Relaxed point defects in OsSeAs (P21/c)

Each is one defect in a periodic cell, named by the atoms that it adds and removes. Nearby atoms may have rearranged, and its site needn't be the most stable one. Unless it was free, the lattice is the bulk crystal's, which may come from another functional.

One As vacancy (As23Os24Se24, net moment 1 μB), relaxed in r2SCAN+rVV10:
71
Lattice="1.3563 0 11.4244 8.4856 -6.0777 -5.6958 16.9711 0 -11.3915" pbc="T T T"
Se 19.789 -5.306 -13.175
Os 22.094 -6.07 -13.064
Os 19.135 -3.022 -12.568
As 21.926 -5.274 -10.705
Se 18.606 -3.805 -10.325
Os 20.92 -3.059 -10.201
Os 18.034 -5.992 -9.71
As 16.936 -2.223 -9.208
As 14.614 -3.844 -7.857
As 20.739 -3.837 -7.839
Se 11.305 -5.29 -7.464
Se 17.421 -5.289 -7.463
Se 23.533 -5.299 -7.45
Os 13.611 -6.056 -7.362
Os 19.722 -6.053 -7.374
Os 25.837 -6.061 -7.347
Os 10.65 -3.02 -6.865
Os 16.758 -3.018 -6.851
Se 12.954 -2.272 -6.768
Se 19.071 -2.257 -6.751
As 9.661 -0.795 -6.356
As 15.76 -0.809 -6.368
As 13.418 -5.262 -5.003
As 19.54 -5.275 -5.004
As 25.658 -5.282 -4.977
Se 16.232 -3.814 -4.606
Se 22.363 -3.817 -4.581
Se 10.014 -3.686 -4.559
Os 12.418 -3.055 -4.522
Os 18.546 -3.058 -4.504
Os 15.582 -0.013 -4.01
Se 11.807 -0.766 -3.916
Se 17.891 -0.775 -3.899
As 14.567 -2.233 -3.515
As 20.686 -2.222 -3.499
As 12.227 -3.838 -2.168
As 6.104 -3.862 -2.141
As 18.349 -3.847 -2.146
Se 8.92 -5.305 -1.773
Se 15.046 -5.299 -1.753
Os 11.237 -6.057 -1.66
Os 17.356 -6.063 -1.641
Os 8.189 -3.055 -1.151
Os 14.38 -3.023 -1.154
Se 4.461 -2.254 -1.059
Se 10.512 -2.272 -1.13
Se 16.691 -2.262 -1.047
As 1.169 -0.798 -0.674
As 7.255 -0.819 -0.681
As 13.372 -0.814 -0.664
As 11.064 -5.267 0.699
As 17.187 -5.275 0.724
Se 7.745 -3.811 1.065
Se 13.856 -3.82 1.095
Os 16.164 -3.062 1.204
Os 10.052 -3.05 1.171
Os 0.981 -0.021 1.683
Os 7.088 -0.014 1.692
Os 13.198 -0.022 1.697
Se 3.284 -0.77 1.785
Se 9.395 -0.779 1.794
Se 15.505 -0.786 1.805
As 6.086 -2.222 2.193
As 12.189 -2.237 2.195
As 9.865 -3.841 3.552
Os 5.916 -3.018 4.558
Se 8.232 -2.266 4.701
As 4.907 -0.801 5.043
Os 7.661 -3.095 6.961
Os 4.73 -0.017 7.402
Se 7.068 -0.802 7.542
